Relaxed structures: I4/mmm MoSi2(001) on F-43m BAs(100)

9 cells of MoSi2(001) on 8 of BAs(100), with [010] along [001]; the film is strained by −0.3% and −0.3% in the plane and +0.4% along its normal. The learned potential PET-MAD placed the film on the substrate, for up to three pairs of terminations. DFT then relaxed up to 6 Å on each side of the interface, with the rest of the substrate held and the rest of the film rigid, and the same atoms of each slab alone.

The strained slab of I4/mmm MoSi2(001) alone (27 Mo and 54 Si atoms), relaxed in r2SCAN+rVV10:
81
Lattice="6.7606 6.7606 0 -6.7606 6.7606 0 0 0 24" pbc="T T F"
Si -0.002 2.192 6.919
Si -2.256 4.445 6.919
Si 2.252 4.445 6.919
Si -4.509 6.699 6.92
Si -0.002 6.699 6.92
Si 4.505 6.699 6.92
Si -2.256 8.952 6.919
Si 2.252 8.952 6.919
Si -0.002 11.206 6.919
Mo -0.002 4.445 8.111
Mo -2.256 6.699 8.111
Mo 2.251 6.699 8.111
Mo -4.509 8.952 8.111
Mo -0.002 8.952 8.111
Mo 4.505 8.952 8.111
Mo -2.256 11.206 8.111
Mo 2.251 11.206 8.111
Mo -0.002 13.459 8.111
Si -0.002 2.192 9.402
Si -2.256 4.445 9.402
Si 2.251 4.445 9.402
Si -4.509 6.699 9.402
Si -0.002 6.699 9.402
Si 4.505 6.699 9.402
Si -2.256 8.952 9.402
Si 2.251 8.952 9.402
Si -0.002 11.206 9.402
Si -0.003 4.445 10.701
Si -2.257 6.699 10.701
Si 2.25 6.699 10.701
Si -4.51 8.952 10.701
Si -0.003 8.952 10.701
Si 4.504 8.952 10.701
Si -2.257 11.206 10.701
Si 2.25 11.206 10.701
Si -0.003 13.459 10.701
Mo -0.003 2.192 12.003
Mo -2.257 4.445 12.003
Mo 2.25 4.445 12.003
Mo -4.51 6.699 12.003
Mo -0.003 6.699 12.003
Mo 4.504 6.699 12.003
Mo -2.257 8.952 12.003
Mo 2.25 8.952 12.003
Mo -0.003 11.206 12.003
Si -0.003 4.445 13.276
Si -2.256 6.699 13.276
Si 2.251 6.699 13.276
Si -4.51 8.952 13.276
Si -0.003 8.952 13.276
Si 4.504 8.952 13.276
Si -2.257 11.206 13.276
Si 2.251 11.206 13.276
Si -0.003 13.459 13.276
Si -0.001 2.191 14.582
Si -2.255 4.444 14.582
Si 2.252 4.444 14.582
Si -4.508 6.698 14.582
Si -0.001 6.698 14.582
Si 4.506 6.698 14.582
Si -2.255 8.951 14.582
Si 2.252 8.951 14.582
Si -0.001 11.205 14.582
Mo -0.003 4.444 15.838
Mo -2.257 6.698 15.838
Mo 2.25 6.698 15.838
Mo -4.51 8.951 15.838
Mo -0.003 8.951 15.838
Mo 4.504 8.951 15.838
Mo -2.257 11.205 15.838
Mo 2.25 11.205 15.838
Mo -0.003 13.458 15.838
Si -0.001 2.19 17.084
Si -2.254 4.444 17.084
Si 2.253 4.444 17.084
Si -4.508 6.697 17.084
Si -0.001 6.697 17.084
Si 4.506 6.697 17.084
Si -2.254 8.951 17.084
Si 2.253 8.951 17.084
Si -0.001 11.204 17.084

The interface (80 As, 80 B, 27 Mo and 54 Si atoms), relaxed in r2SCAN+rVV10:
241
Lattice="6.7606 6.7606 0 -6.7606 6.7606 0 0 0 48" pbc="T T F"
B 3.373 3.38 6.507
B 3.373 10.141 6.507
B -3.377 6.761 6.735
B 3.384 6.761 6.735
As 0.004 2.063 7.406
As 0.002 4.701 7.407
As 0.004 8.824 7.406
As 0.002 11.462 7.407
As -3.378 5.024 7.588
As 3.382 5.024 7.588
As -3.376 8.499 7.588
As 3.384 8.499 7.588
B -1.571 1.747 8.743
B 1.58 1.749 8.741
B -1.573 5.011 8.745
B 1.578 5.013 8.743
B -1.571 8.507 8.743
B 1.58 8.509 8.741
B -1.573 11.772 8.745
B 1.578 11.774 8.743
As -5.111 6.762 9.873
As -1.649 6.76 9.875
As 1.65 6.762 9.873
As 5.112 6.76 9.875
As -1.71 3.379 9.983
As 1.713 3.381 9.982
As -1.71 10.14 9.983
As 1.713 10.142 9.982
B 0 0 11.113
B 0.001 3.38 11.138
B -3.38 6.76 11.066
B 0 6.761 11.113
B 3.38 6.76 11.066
B 0.001 10.141 11.138
B -3.38 3.38 11.16
B 3.381 3.38 11.16
As 0 1.69 12.309
As -3.38 5.07 12.309
As 0 5.07 12.309
As 3.38 5.07 12.309
As -3.38 8.451 12.309
As 0 8.451 12.309
As 3.38 8.451 12.309
As 0 11.831 12.309
B -1.69 1.69 13.504
B 1.69 1.69 13.504
B -5.07 5.07 13.504
B -1.69 5.07 13.504
B 1.69 5.07 13.504
B 5.07 5.07 13.504
B -1.69 8.451 13.504
B 1.69 8.451 13.504
As -1.69 3.38 14.699
As 1.69 3.38 14.699
As -5.07 6.761 14.699
As -1.69 6.761 14.699
As 1.69 6.761 14.699
As 5.07 6.761 14.699
As -1.69 10.141 14.699
As 1.69 10.141 14.699
B 0 0 15.895
B -3.38 3.38 15.895
B 0 3.38 15.895
B 3.38 3.38 15.895
B -3.38 6.761 15.895
B 0 6.761 15.895
B 3.38 6.761 15.895
B 0 10.141 15.895
As 0 1.69 17.09
As -3.38 5.07 17.09
As 0 5.07 17.09
As 3.38 5.07 17.09
As -3.38 8.451 17.09
As 0 8.451 17.09
As 3.38 8.451 17.09
As 0 11.831 17.09
B -1.69 1.69 18.285
B 1.69 1.69 18.285
B -5.07 5.07 18.285
B -1.69 5.07 18.285
B 1.69 5.07 18.285
B 5.07 5.07 18.285
B -1.69 8.451 18.285
B 1.69 8.451 18.285
As -1.69 3.38 19.48
As 1.69 3.38 19.48
As -5.07 6.761 19.48
As -1.69 6.761 19.48
As 1.69 6.761 19.48
As 5.07 6.761 19.48
As -1.69 10.141 19.48
As 1.69 10.141 19.48
B 0 0 20.675
B -3.38 3.38 20.675
B 0 3.38 20.675
B 3.38 3.38 20.675
B -3.38 6.761 20.675
B 0 6.761 20.675
B 3.38 6.761 20.675
B 0 10.141 20.675
As 0 1.69 21.87
As -3.38 5.07 21.87
As 0 5.07 21.87
As 3.38 5.07 21.87
As -3.38 8.451 21.87
As 0 8.451 21.87
As 3.38 8.451 21.87
As 0 11.831 21.87
B -1.69 1.69 23.065
B 1.69 1.69 23.065
B -5.07 5.07 23.065
B -1.69 5.07 23.065
B 1.69 5.07 23.065
B 5.07 5.07 23.065
B -1.69 8.451 23.065
B 1.69 8.451 23.065
As -1.69 3.38 24.26
As 1.69 3.38 24.26
As -5.07 6.761 24.26
As -1.69 6.761 24.26
As 1.69 6.761 24.26
As 5.07 6.761 24.26
As -1.69 10.141 24.26
As 1.69 10.141 24.26
B 0.014 0.016 25.439
B -0.016 3.369 25.436
B -0.014 6.777 25.44
B 3.38 6.763 25.44
B -3.38 10.136 25.431
B 0.016 10.13 25.436
B -3.38 6.766 25.489
B 3.38 10.134 25.5
As -0.024 5.071 26.584
As 3.381 5.064 26.587
As 0.024 11.831 26.584
As 0.004 1.697 26.663
As -3.38 5.075 26.736
As 3.381 8.409 26.701
As -3.381 8.488 26.673
As -0.004 8.458 26.663
B 1.654 5.059 27.688
B -1.653 11.82 27.69
B 1.69 1.766 27.87
B -1.614 5.08 27.895
B 1.665 8.39 27.897
B 5.097 8.392 27.898
B -1.691 8.527 27.87
B 1.614 11.841 27.895
As 1.609 3.522 29.047
As 1.617 6.594 29.029
As 5.146 6.595 29.029
As -1.611 10.283 29.048
As -1.65 3.335 29.068
As -5.101 6.841 29.052
As -1.661 6.843 29.052
As 1.652 10.094 29.067
B 3.379 4.207 29.948
B 3.381 6.008 29.95
B -3.38 3.403 30.133
B -3.381 6.782 30.118
Si 0.923 5.267 31.217
Si -0.923 12.019 31.218
Si -3.38 5.121 31.289
Si -5.731 7.284 31.327
Si -1.029 7.284 31.326
Si -1.063 2.993 31.353
Si 3.38 7.483 31.378
Si -3.379 9.568 31.405
Si 1.062 9.754 31.352
Mo 3.381 5.157 32.204
Mo -3.38 7.387 32.448
Mo 3.38 9.665 32.47
Mo 1.13 2.871 32.672
Mo -1.121 5.15 32.662
Mo 1.127 7.462 32.68
Mo 5.634 7.462 32.681
Mo -1.13 9.632 32.671
Mo 1.121 11.91 32.662
Si 1.156 5.151 33.843
Si -1.156 11.912 33.843
Si -1.138 2.907 33.915
Si -3.38 5.158 33.877
Si -5.62 7.431 33.902
Si -1.141 7.43 33.903
Si 3.381 7.416 33.889
Si -3.381 9.665 33.885
Si 1.138 9.668 33.916
Si 1.123 2.908 35.207
Si -1.111 5.162 35.221
Si 3.38 5.159 35.238
Si -3.381 7.406 35.226
Si 1.119 7.407 35.214
Si 5.642 7.407 35.214
Si -1.124 9.669 35.207
Si 3.38 9.668 35.23
Si 1.111 11.924 35.221
Mo -1.127 2.905 36.511
Mo -3.38 5.159 36.511
Mo 1.127 5.159 36.511
Mo -5.634 7.412 36.511
Mo -1.127 7.412 36.511
Mo 3.38 7.412 36.511
Mo -3.38 9.666 36.511
Mo 1.127 9.666 36.511
Mo -1.127 11.919 36.511
Si 1.127 2.905 37.785
Si -1.127 5.159 37.785
Si 3.38 5.159 37.785
Si -3.38 7.412 37.785
Si 1.127 7.412 37.785
Si 5.634 7.412 37.785
Si -1.127 9.665 37.785
Si 3.38 9.665 37.785
Si 1.127 11.919 37.785
Si -1.125 2.904 39.09
Si -3.378 5.158 39.09
Si 1.128 5.158 39.09
Si -5.632 7.411 39.09
Si -1.125 7.411 39.09
Si 3.382 7.411 39.09
Si -3.379 9.665 39.09
Si 1.128 9.665 39.09
Si -1.125 11.918 39.09
Mo 1.127 2.904 40.346
Mo -1.127 5.158 40.346
Mo 3.38 5.158 40.346
Mo -3.38 7.411 40.346
Mo 1.127 7.411 40.346
Mo 5.634 7.411 40.346
Mo -1.127 9.665 40.346
Mo 3.38 9.665 40.346
Mo 1.127 11.918 40.346
Si -1.124 2.904 41.593
Si -3.378 5.157 41.593
Si 1.129 5.157 41.593
Si -5.631 7.411 41.593
Si -1.124 7.411 41.593
Si 3.383 7.411 41.593
Si -3.378 9.664 41.593
Si 1.129 9.664 41.593
Si -1.124 11.918 41.593
